Relaxed structures: amorphous SiO2/HfO2 with an oxide layer of 75% Ba and 25% Nd

Each slab has the added oxide between SiO2 below and HfO2 above. Learned potentials melted, quenched and relaxed it. DFT then relaxed only its middle, for up to 12 steps.

A slab (Ba6Hf24Nd2O105Si24), relaxed in r2SCAN:
161
Lattice="10.5 0 0 0 10.5 0 0 0 31" pbc="T T F"
O 4.485 0.013 5.457
O 4.401 7.62 5.52
O 4.502 2.638 6.004
O 2.312 8.982 6.097
Si 3.951 9.093 6.056
O 3.802 5.15 6.199
Si 5.057 1.201 6.454
O 6.688 1.162 6.619
O 2.048 3.235 6.832
Si 3.596 3.694 6.848
Si 4.222 6.594 6.801
O 0.42 6.954 7.234
Si 1.615 8.083 7.306
O 8.996 0.065 7.506
O 10.227 4.294 7.457
O 5.656 6.439 7.543
O 4.698 9.013 7.52
O 8.428 6.353 7.732
O 2.917 7.122 7.715
Si 7.608 0.792 7.935
Si 0.862 3.185 7.932
O 4.47 0.941 7.971
Si 9.959 5.845 7.973
O 0.477 1.61 8.115
O 0.916 9.347 8.107
Si 10.395 0.1 8.368
O 4.059 3.789 8.395
Si 6.963 6.134 8.435
O 6.933 4.547 8.726
Si 5.059 10.08 8.668
O 8.03 2.126 8.807
O 6.671 10.283 8.834
O 1.39 3.783 9.358
O 10.125 5.657 9.599
O 6.996 7.145 9.647
Si 7.247 3.271 9.661
Si 4.515 3.91 9.911
O 9.955 10.385 9.927
O 5.748 2.862 10.1
O 4.485 9.87 10.168
O 4.849 5.474 10.273
Si 0.658 4.714 10.461
O 0.702 8.181 10.69
O 3.403 3.543 11.013
O 8.054 3.587 11.039
O 3.335 7.523 11.099
Si 10.001 9.215 11.068
Si 7.423 7.341 11.168
O 8.459 8.571 11.168
O 1.531 5.768 11.299
Si 4.562 6.545 11.455
O 0.092 3.713 11.606
Si 1.785 7.362 11.606
Si 4.464 10.225 11.821
O 4.451 1.368 11.896
O 8.221 6.106 11.887
O 5.942 7.327 11.864
Si 3.463 2.54 12.265
Si 7.843 4.561 12.362
O 10.141 9.82 12.513
O 1.961 2.091 12.619
O 6.251 4.373 12.619
O 3.158 9.768 12.646
O 5.793 9.832 12.618
Ba 7.947 0.628 12.852
O 4.145 5.856 12.88
Si 0.596 2.976 12.995
O 1.448 7.58 13.152
O 10.167 1.833 13.588
O 4.078 3.315 13.581
Si 5.01 4.679 13.611
O 8.657 4.349 13.703
Nd 10.354 6.124 13.964
Nd 1.328 10.331 14.018
O 0.969 4.143 14.055
Ba 4.729 8.309 14.626
O 5.337 4.995 15.107
O 7.684 0.718 15.46
O 2.044 1.464 15.616
Ba 5.551 1.932 15.751
O 7.223 8.252 15.822
O 10.018 9.659 15.755
O 2.247 9.242 15.915
O 0.398 6.633 15.973
Ba 9.693 2.317 16.104
Ba 2.65 3.97 16.064
O 4.683 10.201 16.553
Hf 8.194 9.679 16.667
Hf 0.742 8.358 16.929
Ba 6.951 5.922 17.038
Hf 2.674 0.482 17.234
O 4.633 7.624 17.258
O 4.543 4.869 17.788
Si 4.907 9.143 17.827
O 3.663 2.15 17.872
O 6.313 2.78 17.902
O 9.404 8.4 17.992
O 8.58 0.942 18.242
O 9.011 4.027 18.182
O 1.101 10.125 18.214
O 0.693 2.164 18.312
O 1.788 4.91 18.253
O 1.885 7.617 18.512
O 6.368 9.483 18.533
Hf 3.37 6.257 18.611
O 3.695 9.76 18.737
Hf 4.721 3.341 19.144
Hf 0.345 3.982 19.187
Hf 7.757 2.801 19.253
Hf 10.291 0.625 19.365
O 7.539 6.77 19.495
Hf 9.434 7.446 19.778
O 4.459 7.513 19.764
O 6.462 4.285 20.024
O 3.86 5.065 20.33
O 10.218 5.671 20.338
Hf 2.648 8.836 20.314
O 9.484 2.42 20.39
O 6.549 1.559 20.52
O 8.782 9.83 20.545
Hf 6.825 10.02 20.523
Hf 5.891 6.324 20.571
O 0.592 8.518 20.635
O 1.332 3.506 20.873
O 4.123 2.596 21.04
O 0.86 0.586 21.112
O 6.471 8.263 21.45
O 3.509 10.293 21.382
O 9.065 7.454 21.748
O 3.091 7.609 21.781
Hf 2.913 4.053 22.037
Hf 0.163 2.272 22.132
Hf 5.515 2.149 22.439
Hf 10.157 9.262 22.411
Hf 10.285 5.814 22.486
O 6.166 5.945 22.493
O 6.314 0.178 22.615
O 1.769 5.548 22.76
Hf 2.672 0.457 22.995
O 9.862 3.882 23.041
O 9.821 0.714 23.138
Hf 7.535 7.5 23.076
O 1.92 2.385 23.167
O 7.342 2.589 23.333
O 4.554 4.009 23.269
O 1.387 9.512 23.299
O 0.3 7.423 23.546
Hf 2.392 7.581 23.55
O 8.477 9.18 23.694
O 4.388 1.2 23.819
O 8.598 5.922 23.782
Hf 5.428 9.765 24.232
Hf 8.11 0.838 24.253
Hf 5.196 5.722 24.292
O 3.508 9.314 24.25
O 5.994 7.793 24.402
Hf 8.234 3.965 24.467
O 3.442 6.454 24.794
O 6.58 4.724 25.266
O 6.668 0.146 25.423
O 8.833 2.309 25.372

A slab (Ba6Hf24Nd2O105Si24), relaxed in r2SCAN:
161
Lattice="10.5 0 0 0 10.5 0 0 0 30" pbc="T T F"
O 0.985 2.749 5.405
O 1.237 5.369 5.531
O 4.037 5.784 5.603
O 2.121 0.061 5.779
O 10.129 0.573 5.779
O 2.299 7.861 5.756
O 9.185 4.072 5.987
Si 1.067 1.28 6.114
Si 0.334 4.105 6.102
O 6.572 4.59 6.09
Si 2.515 6.272 6.079
O 8.583 8.67 6.084
O 7.373 2.01 6.167
O 6.233 7.219 6.15
Si 5.492 5.781 6.416
Si 7.741 3.559 6.618
O 6.373 9.893 6.624
Si 1.964 9.177 6.654
Si 9.562 9.841 6.692
Si 7.108 8.425 6.783
Si 7.122 0.737 7.182
O 0.416 9.106 7.204
O 8.574 0.166 7.709
O 1.441 1.63 7.683
O 0.587 4.054 7.703
O 2.531 6.176 7.697
O 5.068 5.57 7.977
O 2.905 9.26 7.98
O 3.155 3.699 8.247
O 7.752 3.458 8.274
O 7.347 8.009 8.342
O 6.284 1.317 8.438
Si 1.657 3.068 8.419
Si 3.575 5.255 8.531
Si 7.159 2.361 9.397
Si 2.699 9.217 9.584
Si 7.232 7.789 9.899
O 1.248 3.2 9.991
O 3.641 5.789 10.047
O 1.56 8.146 10.015
O 8.317 1.311 10.086
O 4.04 8.563 10.182
O 9.84 9.382 10.26
O 2.362 0.104 10.363
O 8.347 6.777 10.418
O 6.325 3.039 10.521
O 5.935 7.046 10.461
O 7.324 9.324 10.53
Si 8.597 10.364 10.719
Si 4.348 7.063 10.773
Si 0.308 8.281 10.999
O 10.495 6.757 11.473
Si 1.547 3.508 11.593
O 2.692 2.318 11.819
Si 2.334 0.753 11.869
Si 8.923 6.496 11.915
O 2.301 4.783 12.131
O 8.866 0.022 12.341
Ba 4.949 3.819 12.298
O 4.183 7.024 12.341
O 8.749 4.982 12.434
O 0.164 3.27 12.454
O 0.571 8.859 12.518
O 0.887 0.765 12.6
Ba 5.85 9.122 12.681
O 3.46 0.037 12.76
O 8.395 7.527 13.015
Si 10.292 10.195 13.119
Si 9.77 4.193 13.447
Ba 2.088 6.723 13.695
O 5.528 1.124 13.925
Si 4.044 0.613 14.262
O 0.136 5.15 14.4
O 8.722 3.323 14.461
O 6.157 4.379 14.495
O 10.004 10.05 14.678
O 3.036 1.56 15.024
O 6.739 8.997 14.962
O 4.059 9.62 14.992
Si 7.52 4.161 15.319
Ba 7.636 0.871 15.406
Nd 8.607 7.677 15.379
O 4.305 6.697 15.681
O 8.183 5.505 15.862
Hf 5.172 8.366 16.159
Nd 4.731 4.613 16.371
Ba 1.786 10.348 16.474
O 6.991 3.214 16.582
O 10.472 7.793 16.833
Ba 0.144 4.556 17.006
O 6.932 7.99 17.205
O 2.84 3.809 17.329
O 3.969 9.024 17.617
O 8.167 1.167 18.419
O 2.059 1.393 18.613
O 8.727 3.882 18.638
O 5.3 4.139 18.555
O 5.165 1.546 18.683
O 1.816 6.561 18.717
Hf 7.059 2.884 18.75
O 8.828 6.495 18.802
Hf 0.015 7.747 18.789
Hf 3.529 2.785 18.872
O 5.193 6.927 18.945
Hf 7.242 7.842 19.13
Hf 3.351 7.989 19.178
O 1.447 9.171 19.151
O 9.048 9.036 19.336
O 6.674 9.554 20.009
Hf 8.575 0.318 20.13
O 0.209 4.217 20.19
Hf 1.826 0.331 20.259
Hf 5.221 0.369 20.331
O 3.398 4.247 20.271
Hf 8.85 5.1 20.27
Hf 5.27 5.382 20.281
O 6.971 4.184 20.43
Hf 1.715 5.405 20.421
O 3.651 9.564 20.367
O 10.443 1.006 20.662
O 6.972 1.546 20.755
O 3.474 1.586 20.794
O 3.475 6.742 20.847
O 7.003 6.675 20.791
O 0.062 6.77 20.775
O 1.733 0.299 22.44
O 5.242 0.302 22.437
O 8.743 0.302 22.433
O 1.731 5.551 22.441
O 5.24 5.555 22.437
O 8.737 5.555 22.444
O 1.735 2.823 22.639
O 5.238 2.827 22.63
O 8.736 2.829 22.631
O 1.745 8.076 22.636
O 5.245 8.079 22.628
O 8.748 8.077 22.636
Hf 3.488 1.711 22.925
Hf 6.99 1.711 22.919
Hf 10.484 1.709 22.922
Hf 3.494 6.962 22.923
Hf 6.994 6.962 22.924
Hf 10.494 6.959 22.93
Hf 1.736 4.294 24.025
Hf 5.239 4.296 24.019
Hf 8.737 4.295 24.024
Hf 1.746 9.544 24.025
Hf 5.247 9.544 24.02
Hf 8.747 9.547 24.02
O 3.491 0.335 24.393
O 6.998 0.335 24.388
O 10.489 0.333 24.394
O 3.49 3.146 24.45
O 6.986 3.145 24.447
O 3.487 5.586 24.391
O 6.985 5.587 24.397
O 10.488 5.584 24.401
O 6.994 8.395 24.449
O 10.482 3.142 24.451
O -0.001 8.392 24.457
O 3.501 8.394 24.451

A slab (Ba6Hf24Nd2O105Si24), relaxed in r2SCAN:
161
Lattice="10.5 0 0 0 10.5 0 0 0 30" pbc="T T F"
O 5.09 1.649 5.476
O 2.459 2.173 5.492
O 3.092 10.142 5.459
O 7.808 2.2 5.741
O 2.63 7.328 5.766
Si 3.602 1.123 5.962
O 6.095 4.151 6.003
O 10.441 2.784 6.056
O 2.141 4.635 6.15
O 9.418 0.23 6.22
Si 6.279 2.517 6.193
O 0.182 6.115 6.212
Si 3.26 8.761 6.309
Si 1.507 3.139 6.389
Si 9.194 1.832 6.518
Si 1.749 6.162 6.542
O 4.846 8.746 6.533
O 8.343 5.433 6.649
O 9.32 8.074 6.776
O 6.265 6.781 6.949
Si 6.777 5.261 6.993
Si 9.443 6.507 7.148
O 7.219 9.412 7.071
Si 8.832 9.543 7.172
Si 6.088 8.315 7.439
O 3.617 1.126 7.592
O 6.202 2.205 7.792
O 2.619 8.9 7.787
O 1.699 2.822 7.984
O 8.988 1.961 8.143
O 1.749 6.509 8.149
O 6.53 4.688 8.493
Si 3.077 2.262 8.62
O 4.138 3.494 8.72
O 9.324 9.931 8.671
O 9.465 6.393 8.779
Si 5.746 3.326 8.87
Si 2.61 7.685 8.861
O 5.972 8.357 9.072
O 3.969 6.852 9.175
Si 9.444 0.93 9.362
O 0.453 0.833 9.926
O 2.829 1.791 10.128
Si 5.279 7.259 10.131
O 8.718 4.364 10.238
Si 9.396 5.809 10.242
O 1.805 8.037 10.224
O 6.293 3 10.366
O 8.522 1.635 10.505
O 6.149 6.111 10.711
O 0.425 5.767 10.848
Si 7.882 3.078 10.88
Si 1.54 1.199 11.088
O 8.74 7.009 11.186
Si 1.24 7.069 11.384
O 4.518 7.864 11.576
O 8.931 9.811 11.597
Ba 3.252 3.802 11.843
O 2.304 0.085 11.94
O 0.995 2.451 11.956
Si 9.237 8.285 12.072
O 2.42 6.408 12.263
O 6.292 10.193 12.308
O 7.999 3.365 12.427
O 0.306 7.97 12.384
Si 3.929 6.867 12.791
Si 7.77 10.054 12.813
O 4.64 5.498 13.139
Ba 7.213 5.777 13.14
Nd 4.199 9.929 13.107
O 8.237 8.474 13.38
Nd 10.006 3.221 13.707
O 8.159 0.73 13.873
O 3.695 7.824 14.063
O 2.696 3.206 14.3
O 9.992 5.274 14.417
O 3.18 0.568 14.843
O 7.926 3.127 15.025
Si 7.394 1.612 15.092
O 5.776 1.562 15.174
Si 2.367 1.927 15.21
Ba 1.187 7.315 15.251
O 0.739 1.737 15.358
O 5.469 9.402 15.38
O 6.149 6.272 15.51
Ba 4.796 4.132 15.74
Hf 4.879 7.594 16.221
O 8.066 0.914 16.408
Hf 4.626 0.273 16.479
Ba 8.431 5.119 16.639
O 3.145 2.127 16.704
O 3.324 6.256 16.681
O 0.468 9.513 16.652
Hf 10.08 0.761 16.777
O 3.395 9.162 16.861
O 9.514 2.697 17.613
O 5.957 0.809 18.032
O 1.033 7.384 17.963
O 5.832 7.695 17.958
O 6.644 3.674 18.112
O 1.045 0.862 18.241
O 1.594 4.089 18.326
Hf 1.914 9.246 18.27
Hf 7.811 1.985 18.486
Hf 2.392 6.054 18.62
O 8.986 0.152 18.684
Hf 2.507 2.293 18.674
O 3.416 0.293 18.905
O 9.205 5.329 19.027
O 4.251 5.458 19.265
O 3.231 7.869 19.326
O 4.153 2.658 19.655
Hf 10.443 4.095 19.746
Ba 9.296 7.71 19.665
Hf 5.634 4.119 19.801
Hf 5.158 7.448 19.77
Hf 5.133 0.639 19.855
Hf 10.369 0.787 19.964
O 9.13 2.432 20.096
O 0.921 9.493 20.165
O 6.534 2.176 20.315
O 1.271 2.313 20.337
O 1.203 5.693 20.326
O 6.027 9.318 20.304
O 6.497 5.913 20.377
O 5.188 0.583 21.996
O 10.438 0.588 21.984
O 5.183 4.078 21.998
O 10.433 4.084 21.985
O 5.184 7.574 21.997
O 10.435 7.585 21.986
O 2.467 0.583 22.18
O 7.716 0.581 22.189
O 2.463 4.087 22.182
O 7.71 4.078 22.198
O 2.465 7.585 22.182
O 7.713 7.58 22.193
Hf 1.35 2.334 22.463
Hf 6.599 2.328 22.484
Hf 1.349 5.835 22.466
Hf 6.599 5.829 22.484
Hf 1.35 9.335 22.466
Hf 6.602 9.33 22.48
Hf 3.933 0.581 23.577
Hf 9.191 0.582 23.575
Hf 3.932 4.082 23.578
Hf 9.191 4.079 23.576
Hf 3.932 7.581 23.578
Hf 9.189 7.581 23.576
O 10.486 2.334 23.942
O 10.485 5.832 23.942
O 5.228 9.331 23.947
O 10.484 9.337 23.941
O 2.786 2.334 23.993
O 5.229 2.328 23.957
O 8.043 2.328 24.009
O 2.786 5.835 23.997
O 5.229 5.827 23.957
O 8.044 5.832 24.006
O 2.785 9.333 24
O 8.043 9.333 24.006

A slab (Ba6Hf24Nd2O105Si24), relaxed in r2SCAN:
161
Lattice="10.5 0 0 0 10.5 0 0 0 30" pbc="T T F"
O 4.387 8.602 5.425
O 2.157 7.042 5.565
O 7.006 9.18 5.59
O 1.742 9.541 5.643
O 4.971 0.527 5.835
O 9.665 8.575 5.852
Si 2.89 8.423 6
Si 5.517 9.542 6.142
O 10.315 5.756 6.245
O 5.868 2.868 6.279
O 2.182 4.626 6.305
O 7.888 6.806 6.349
O 10.125 0.453 6.373
O 8.047 4.34 6.449
Si 8.16 8.385 6.424
Si 1.388 6 6.542
Si 0.329 9.527 6.463
O 3.144 2.26 6.588
Si 4.702 1.822 6.746
O 0.4 2.81 6.763
Si 8.85 5.644 6.913
Si 1.938 3.24 7.067
Si 7.188 3.207 7.171
Si 9.874 1.693 7.344
O 8.286 2.009 7.327
O 3.113 8.473 7.617
O 5.635 9.435 7.755
O 8.072 8.752 8.018
O 0.643 9.047 8
O 1.496 6.551 8.074
O 4.987 1.571 8.339
O 8.966 5.626 8.537
Si 1.843 8.073 8.542
O 6.578 3.609 8.641
O 1.97 3.516 8.652
O 10.328 1.296 8.829
Si 6.776 9.222 8.882
O 6.68 7.294 9.323
Si 7.687 6.114 9.439
Si 5.524 2.616 9.45
O 4.195 3.369 10.021
Si 2.532 3.43 10.15
O 2.037 8.212 10.123
O 6.841 9.995 10.184
Si 0.271 1.281 10.413
O 7.465 5.092 10.612
O 1.673 2.127 10.7
O 6.312 2.091 10.713
O 0.65 10.288 10.921
O 2.408 4.587 11.228
O 9.587 1.92 11.313
Si 1.554 9.053 11.449
O 9.171 6.39 12.006
Si 7.946 5.329 12.178
Si 5.956 1.794 12.275
Nd 4.59 5.049 12.265
O 2.868 9.417 12.313
O 0.666 8.092 12.412
O 4.955 0.554 12.467
O 8.493 3.916 12.683
Si 8.86 2.314 12.75
O 5.242 3.082 12.911
O 6.661 5.929 12.891
O 7.429 1.53 12.972
Si 10.184 6.997 13.141
Ba 1.625 3.373 13.43
Si 3.732 10.431 13.366
O 9.907 2.157 13.925
O 0.516 5.877 13.906
O 2.662 0.963 13.96
O 3.54 5.391 14.143
O 9.225 7.772 14.217
O 4.459 9.489 14.473
Ba 2.491 7.772 14.88
Ba 6.316 7.33 15.027
O 8.724 10.042 15.487
Si 9.336 8.584 15.684
Ba 6.47 0.579 15.823
Ba 0.532 0.793 15.753
O 6.846 5.037 15.863
Ba 9.743 5.061 16.166
O 0.403 8.575 16.161
Nd 3.349 4.831 16.398
O 1.419 3.207 16.595
O 8.359 7.686 16.622
O 7.883 2.752 16.691
O 5.123 3.052 16.689
Si 6.604 3.781 16.766
O 4.419 6.983 16.764
O 1.764 6.369 17.092
O 3.034 1.325 18.333
O 10.066 1.381 18.305
Hf 1.076 7.765 18.349
O 6.389 9.219 18.256
O 6.61 4.014 18.43
O 9.847 6.544 18.419
O 2.921 8.846 18.397
O 6.461 1.416 18.517
O 9.955 3.876 18.522
O 6.562 6.677 18.534
Hf 4.839 7.84 18.507
O 9.94 9.105 18.514
Hf 1.278 2.638 18.594
O 3.103 3.912 18.559
Hf 8.239 7.793 18.749
Hf 4.687 2.452 18.84
Hf 8.339 2.483 18.786
O 4.525 6.307 19.846
O 1.365 6.361 19.898
Hf 2.941 10.322 19.914
Hf 9.991 5.232 19.997
Hf 6.507 5.282 20.016
Hf 6.461 10.408 19.969
Hf 10.085 10.457 19.968
O 1.294 1.083 20.103
Hf 2.933 5.153 20.11
O 8.298 1.014 20.175
O 4.675 1.009 20.253
O 8.258 6.322 20.309
O 1.231 3.807 20.409
O 4.817 3.783 20.447
O 8.2 3.783 20.423
O 1.232 9.046 20.405
O 4.762 9.007 20.376
O 8.108 9.018 20.411
O 2.979 4.922 22.099
O 6.481 4.918 22.098
O 9.979 4.921 22.098
O 2.986 10.167 22.094
O 6.48 10.17 22.097
O 9.987 10.172 22.093
O 2.982 2.393 22.285
O 6.477 2.393 22.289
O 9.979 2.396 22.291
O 2.98 7.642 22.295
O 6.484 7.64 22.286
O 9.976 7.644 22.292
Hf 1.23 3.511 22.578
Hf 4.729 3.513 22.58
Hf 8.228 3.51 22.58
Hf 1.229 8.758 22.577
Hf 4.733 8.758 22.578
Hf 8.229 8.76 22.577
Hf 2.982 0.923 23.676
Hf 6.479 0.925 23.68
Hf 9.981 0.923 23.678
Hf 2.977 6.172 23.685
Hf 6.48 6.174 23.682
Hf 9.975 6.173 23.683
O 1.234 10.127 24.049
O 8.234 10.133 24.045
O 1.234 2.069 24.101
O 4.728 2.074 24.108
O 8.228 2.073 24.107
O 1.227 4.877 24.053
O 4.727 4.88 24.055
O 8.227 4.88 24.053
O 1.223 7.319 24.107
O 4.732 7.322 24.105
O 8.226 7.325 24.112
O 4.733 10.13 24.051

A slab (Ba6Hf24Nd2O105Si24), relaxed in r2SCAN:
161
Lattice="10.5 0 0 0 10.5 0 0 0 30" pbc="T T F"
O 1.002 2.716 5.495
O 2.278 7.878 5.516
O 2.104 0.169 5.557
O 9.487 4.816 5.612
O 1.642 5.239 5.623
O 3.65 2.209 5.76
O 10.461 9.365 5.819
Si 0.465 4.179 6.037
Si 2.14 1.703 6.109
Si 1.547 9.244 6.098
O 4.192 6.049 6.202
Si 2.596 6.413 6.221
O 9.032 7.354 6.202
O 7.857 9.764 6.165
O 6.905 5.936 6.26
O 5.622 3.816 6.359
O 6.033 1.217 6.531
Si 8.516 5.862 6.473
Si 9.152 8.893 6.631
Si 4.952 2.414 6.707
Si 5.515 5.344 6.874
Si 6.982 0.121 7.234
O 0.287 3.91 7.627
O 2.01 1.713 7.745
O 1.738 9.137 7.702
O 2.138 6.531 7.776
O 8.753 5.523 8.037
O 6.092 9.52 8.064
O 8.085 0.843 8.217
O 4.447 2.524 8.258
O 9.304 9.105 8.266
O 5.449 5.414 8.51
O 3.814 0.083 8.625
Si 2.284 7.912 8.599
Si 9.769 4.477 8.727
Si 3.244 1.565 8.788
O 3.886 8.082 8.847
Si 4.805 9.402 9.035
Si 8.862 10.342 9.243
O 9.103 3.233 9.478
O 0.027 5.41 9.776
Si 5.489 4.611 9.996
O 6.689 3.542 10.08
O 1.633 8.029 10.083
O 10.022 0.481 10.17
O 2.805 1.785 10.3
O 7.877 9.653 10.345
O 4.154 3.824 10.509
O 5.226 9.796 10.533
Si 8.153 3.44 10.79
Ba 9.221 7.086 11.083
O 5.664 5.611 11.237
Si 6.58 9.418 11.285
Si 3.794 2.469 11.428
Ba 1.818 5.093 11.359
O 3.633 7.174 11.437
O 6.489 7.819 11.416
O 8.392 2.018 11.605
Si 9.724 1.061 11.684
Si 2.278 8.144 11.669
O 8.522 4.646 11.758
Si 5.173 6.946 12.016
O 4.799 1.57 12.211
O 0.446 1.879 12.31
O 2.716 9.512 12.315
O 2.741 3.103 12.499
O 1.107 7.354 12.467
O 6.687 10.067 12.741
O 9.321 10.344 12.69
Si 1.555 2.43 13.433
O 5.135 7.175 13.56
Si 8.015 10.262 13.732
Nd 4.049 10.477 13.922
O 0.884 3.727 14.097
Ba 8.727 3.473 14.224
O 2.231 1.32 14.328
O 7.761 1.067 14.598
O 8.255 8.977 14.642
Ba 0.48 8.574 15.008
O 6.638 4.665 15.201
Ba 6.624 7.218 15.555
O 2.845 9.332 15.625
O 10.075 6.227 16.099
O 5.509 9.902 16.071
Ba 1.868 4.593 16.262
O 9.987 0.018 16.364
Nd 7.643 0.144 16.808
O 0.323 2.556 16.909
O 8.017 2.598 16.87
Hf 6.492 3.892 16.897
O 4.354 7.219 16.946
O 4.949 2.653 17.144
Hf 3.991 9.178 17.135
Si 0.199 0.986 17.391
O 8.127 4.905 17.93
Hf 9.624 6.649 17.945
O 8.266 8.17 17.888
O 1.592 0.588 18.073
Hf 9.43 3.347 18.208
O 0.627 7.886 18.23
O 5.671 5.074 18.443
O 0.34 4.842 18.455
O 9.54 1.235 18.647
O 5.8 8.562 18.845
O 6.591 1.099 18.899
Hf 4.625 6.857 18.924
O 3.287 8.563 19.001
Hf 4.748 2.285 19.085
O 2.916 3.195 19.339
O 2.948 6.106 19.631
O 3.786 0.717 19.718
Hf 7.467 8.176 19.82
O 8.478 6.433 19.917
Hf 1.6 8.124 19.901
Hf 1.899 1.231 19.971
O 8.47 3.277 20.002
Hf 7.145 4.898 19.973
Hf 1.618 4.683 20.058
Hf 8.009 1.246 20.185
O 8.321 9.85 20.375
O 0.654 2.876 20.51
O 5.839 3.177 20.515
O 5.933 6.544 20.539
O 0.934 9.981 20.519
O 0.622 6.451 20.601
O 7.105 1.245 22.145
O 7.108 4.752 22.148
O 1.858 1.249 22.157
O 1.861 4.747 22.164
O 1.858 8.242 22.157
O 7.107 8.244 22.152
O 4.579 1.238 22.346
O 9.834 1.248 22.347
O 9.833 8.246 22.345
O 4.584 4.741 22.354
O 9.835 4.744 22.351
O 4.582 8.238 22.352
Hf 0.452 2.996 22.646
Hf 5.695 2.99 22.629
Hf 0.453 6.495 22.642
Hf 5.701 6.491 22.64
Hf 0.45 9.995 22.637
Hf 5.696 9.991 22.635
Hf 3.114 1.237 23.742
Hf 8.361 1.245 23.731
Hf 3.117 4.738 23.747
Hf 8.362 4.744 23.734
Hf 3.114 8.237 23.743
Hf 8.365 8.245 23.734
O 1.822 2.99 24.121
O 7.07 2.997 24.097
O 1.822 6.497 24.119
O 7.072 6.496 24.113
O 1.823 9.994 24.109
O 7.07 10.001 24.103
O 4.266 2.985 24.165
O 9.51 2.993 24.167
O 4.266 6.487 24.17
O 9.511 6.497 24.161
O 4.265 9.987 24.167
O 9.511 9.995 24.16

A slab (Ba6Hf24Nd2O105Si24), relaxed in r2SCAN:
161
Lattice="10.5 0 0 0 10.5 0 0 0 30" pbc="T T F"
O 3.56 4.599 5.361
O 1.228 3.155 5.564
O 6.222 5.467 5.615
O 5.62 2.829 5.688
O 1.014 5.761 5.714
O 0.452 0.403 5.959
Si 5.069 4.354 6.008
Si 2.032 4.522 6.013
O 8.871 6.285 6.029
O 6.392 0.08 6.072
O 6.923 8.059 6.137
O 0.21 8.219 6.219
Si 7.275 6.494 6.37
Si 0.953 1.858 6.525
Si 10.4 6.647 6.515
Si 6.131 1.59 6.639
Si 10.399 9.663 6.891
Si 7.186 9.444 6.951
O 2.431 1.623 7.135
O 8.786 9.761 7.062
O 7.603 1.926 7.199
O 10.278 2.245 7.579
O 4.848 4.446 7.614
O 2.263 4.556 7.625
O 5.017 1.381 7.793
O 8.531 4.134 7.954
O 7.056 6.276 7.962
Si 8.781 2.547 8.086
O 0.083 6.417 8.125
Si 3.51 1.493 8.327
O 0.661 9.747 8.337
O 6.623 9.384 8.486
Si 3.548 4.322 8.584
Si 7.683 5.137 8.893
O 3.064 0.186 9.136
O 3.448 2.837 9.231
O 0.388 3.895 9.312
Si 10.439 5.484 9.488
Si 1.558 10.249 9.555
O 8.975 2.171 9.675
O 3.668 5.459 9.698
O 8.884 5.699 9.842
Si 6.144 9.143 10.018
O 6.648 4.713 10.072
O 0.847 1.111 10.17
Si 0.013 2.541 10.178
O 4.633 8.496 10.164
O 1.865 8.891 10.381
O 7.335 8.227 10.6
O 0.673 5.772 10.917
O 6.044 10.487 10.959
Si 3.293 8.526 11.113
Si 3.655 5.528 11.308
O 0.218 3.122 11.683
Si 6.68 5.024 11.708
O 3.186 7.019 11.744
O 2.615 4.394 11.845
Si 0.956 4.577 12.044
O 5.056 5.131 12.022
Si 7.846 7.946 12.146
O 7.358 6.371 12.303
O 3.265 9.639 12.256
O 7.36 3.758 12.427
O 9.326 8.312 12.568
Si 6.296 10.482 12.579
O 7.388 1.145 12.908
O 6.861 9.013 12.994
O 5.06 0.314 13.566
O 0.748 4.9 13.554
Ba 9.947 0.258 13.664
Si 7.302 2.663 13.656
Si 3.591 10.099 13.805
O 2.475 0.707 14.268
Ba 3.5 3.851 14.354
Ba 1.021 7.264 14.382
O 5.952 2.883 14.466
O 8.637 2.543 14.562
O 3.64 8.787 14.683
O 2.881 6.122 15.681
O 9.57 8.471 15.826
O 0.092 0.748 16.156
O 1.786 3.139 16.166
O 6.558 7.794 16.194
Hf 2.124 1.057 16.359
Nd 9.812 3.424 16.381
Ba 6.69 10.376 16.399
O 8.081 5.038 16.477
O 0.186 5.652 16.469
Hf 8.289 6.976 16.552
O 4.046 0.566 16.67
Nd 4.072 7.854 16.75
O 1.885 9.455 16.94
Ba 6.167 3.579 16.961
Hf 1.932 5.113 17.232
Hf 10.411 9.509 17.33
O 3.97 4.675 17.561
O 8.804 10.458 18.05
O 2.179 1.431 18.427
O 8.704 2.655 18.352
O 8.799 7.393 18.379
O 5.517 9.589 18.44
O 2.451 6.716 18.496
O 5.475 1.769 18.602
O 5.412 7.071 18.684
Hf 3.996 0.406 18.751
O 1.055 4.029 18.855
Hf 4.313 5.522 19.332
O 0.316 9.103 19.378
O 6.069 4.475 19.545
Hf 8.753 1.161 19.643
O 3.432 9.255 19.836
Ba 8.858 4.776 19.924
Hf 1.875 2.668 20.025
Hf 1.953 7.923 20.106
Hf 5.771 8.416 20.082
Hf 9.009 8.238 20.191
O 7.587 9.635 20.246
Hf 5.382 2.784 20.287
O 3.542 3.907 20.274
O 0.067 1.685 20.544
O 3.714 1.454 20.614
O 7.199 1.867 20.701
O 0.144 6.9 20.715
O 7.309 7.046 20.679
O 3.683 6.857 20.762
O 1.935 2.924 22.329
O 5.437 2.927 22.326
O 8.929 2.93 22.33
O 1.951 8.173 22.322
O 5.444 8.176 22.322
O 8.937 8.178 22.329
O 1.94 0.398 22.518
O 5.444 0.401 22.517
O 8.942 0.4 22.521
O 1.943 5.646 22.522
O 5.443 5.648 22.524
O 8.943 5.652 22.532
Hf 0.19 1.514 22.811
Hf 3.691 1.515 22.807
Hf 7.191 1.519 22.809
Hf 0.195 6.761 22.812
Hf 3.695 6.764 22.808
Hf 7.191 6.767 22.814
Hf 1.941 4.178 23.915
Hf 5.44 4.178 23.914
Hf 8.939 4.179 23.919
Hf 1.945 9.426 23.907
Hf 5.444 9.429 23.907
Hf 8.942 9.43 23.912
O 0.193 0.073 24.338
O 3.692 0.077 24.332
O 7.194 0.079 24.335
O 0.185 2.882 24.285
O 3.69 2.884 24.282
O 7.184 2.885 24.287
O 0.195 5.324 24.344
O 3.689 5.327 24.34
O 7.19 5.329 24.344
O 0.2 8.132 24.279
O 3.699 8.135 24.28
O 7.189 8.137 24.286
